Relaxed surfaces of MgNi3O4 (P4/mmm)

Miller indices refer to the conventional cell with roughly a = 3.0 Å, c = 8.4 Å. A slab's termination, or an adsorbate's site, needn't be the most stable one. Unless it was free, the lattice is the bulk crystal's, which may come from another functional.

A (001) slab (4 Mg, 12 Ni and 16 O atoms), relaxed in r2SCAN+U with the first 16 atoms held:
32
Lattice="2.9633 0 0 0 5.9205 0 0 0 28.9509" pbc="T T F"
O 1.482 1.475 11.341
Ni 0 2.955 11.341
O 1.482 4.435 11.341
Ni 0 5.916 11.341
Ni 1.482 1.47 13.424
O 0 2.95 13.428
Ni 1.482 4.43 13.424
O 0 5.91 13.428
O 1.482 1.47 15.523
Mg 0 2.95 15.523
O 1.482 4.431 15.523
Mg 0 5.911 15.523
Ni 1.482 1.471 17.622
O 0 2.951 17.618
Ni 1.482 4.431 17.622
O 0 5.912 17.618
O 1.482 1.48 7.131
O 1.482 4.44 7.131
Mg 0 0 7.208
Mg 0 2.96 7.208
Ni 1.482 1.48 9.249
Ni 1.482 4.44 9.249
O 0 0.001 9.263
O 0 2.961 9.263
O 1.482 1.467 19.703
Ni 0 2.946 19.712
O 1.482 4.427 19.703
Ni 0 5.906 19.712
Ni 1.482 1.456 21.76
O 0 2.937 21.782
Ni 1.482 4.416 21.76
O 0 5.897 21.782

A (110) slab (10 Mg, 30 Ni and 40 O atoms), relaxed in r2SCAN+U:
80
Lattice="8.363 0 0 0.007 8.3772 0 0 0 22.7019" pbc="T T F"
O 0 0.001 7.163
O 4.181 0 7.169
Ni 6.263 -0.001 7.195
Mg 0.002 2.095 7.193
O 2.105 2.092 7.165
Ni 4.185 2.092 7.193
O 6.262 2.096 7.158
O 0.004 4.19 7.163
Ni 2.106 4.185 7.201
O 4.185 4.188 7.169
Ni 6.266 4.188 7.195
Mg 0.006 6.284 7.193
O 2.108 6.281 7.165
Ni 4.188 6.281 7.193
O 6.265 6.285 7.158
Ni 2.11 8.374 7.201
Ni 4.178 0.005 9.248
Ni 2.095 2.097 9.249
Ni 6.264 2.101 9.243
Ni 4.181 4.193 9.248
Ni 2.099 6.286 9.249
Ni 6.268 6.289 9.243
O 2.089 0.003 9.261
O 6.267 0.008 9.255
Mg 8.36 0.005 9.258
O 4.179 2.1 9.256
O 8.361 2.099 9.268
O 2.092 4.192 9.261
O 6.27 4.196 9.255
Mg 8.363 4.193 9.258
O 4.183 6.288 9.256
O 8.365 6.287 9.268
Ni 6.258 0.008 11.348
O 6.261 2.103 11.348
Ni 6.261 4.197 11.348
O 6.264 6.292 11.348
Ni 2.095 0.005 11.353
O 4.176 0.007 11.351
O 8.358 0.007 11.351
O 2.095 2.099 11.354
Ni 4.178 2.101 11.351
Mg 8.359 2.101 11.351
Ni 2.098 4.193 11.353
O 4.18 4.195 11.351
O 8.361 4.195 11.351
O 2.099 6.287 11.354
Ni 4.181 6.289 11.351
Mg 8.363 6.289 11.351
O 2.086 0.005 13.447
O 6.264 0.01 13.441
Mg 8.356 0.009 13.444
O 4.177 2.102 13.446
O 8.358 2.103 13.434
O 2.089 4.194 13.447
O 6.267 4.198 13.441
Mg 8.359 4.197 13.444
O 4.18 6.29 13.446
O 8.361 6.291 13.434
Ni 4.175 0.008 13.454
Ni 2.092 2.101 13.459
Ni 6.261 2.104 13.452
Ni 4.178 4.197 13.454
Ni 2.095 6.289 13.459
Ni 6.264 6.293 13.452
Ni 2.09 0.014 15.507
O 4.171 0.013 15.532
Ni 6.25 0.016 15.501
O 8.352 0.012 15.539
O 2.094 2.105 15.543
Ni 4.171 2.109 15.509
O 6.251 2.109 15.537
Mg 8.354 2.106 15.509
Ni 2.093 4.202 15.507
O 4.175 4.202 15.532
Ni 6.253 4.205 15.501
O 8.356 4.201 15.539
O 2.098 6.294 15.543
Ni 4.175 6.298 15.509
O 6.255 6.298 15.537
Mg 8.357 6.295 15.509

A (001) slab (4 Mg, 12 Ni and 16 O atoms), relaxed in r2SCAN+U with the first 16 atoms held:
32
Lattice="2.9633 0 0 0 5.9205 0 0 0 28.9632" pbc="T T F"
O 1.482 1.47 11.341
Mg 0 2.95 11.341
O 1.482 4.431 11.341
Mg 0 5.911 11.341
Ni 1.482 1.471 13.44
O 0 2.951 13.436
Ni 1.482 4.431 13.44
O 0 5.912 13.436
O 1.482 1.465 15.523
Ni 0 2.946 15.523
O 1.482 4.426 15.523
Ni 0 5.906 15.523
Ni 1.482 1.46 17.606
O 0 2.94 17.609
Ni 1.482 4.42 17.606
O 0 5.9 17.609
O 1.482 1.476 7.169
Ni 0 2.958 7.194
O 1.482 4.437 7.169
Ni 0 5.919 7.194
Ni 1.482 1.468 9.236
O 0 2.947 9.246
Ni 1.482 4.428 9.236
O 0 5.907 9.246
O 1.482 1.461 19.699
Mg 0 2.941 19.71
O 1.482 4.421 19.699
Mg 0 5.901 19.71
Ni 1.482 1.46 21.772
O 0 2.941 21.789
Ni 1.482 4.421 21.772
O 0 5.901 21.789
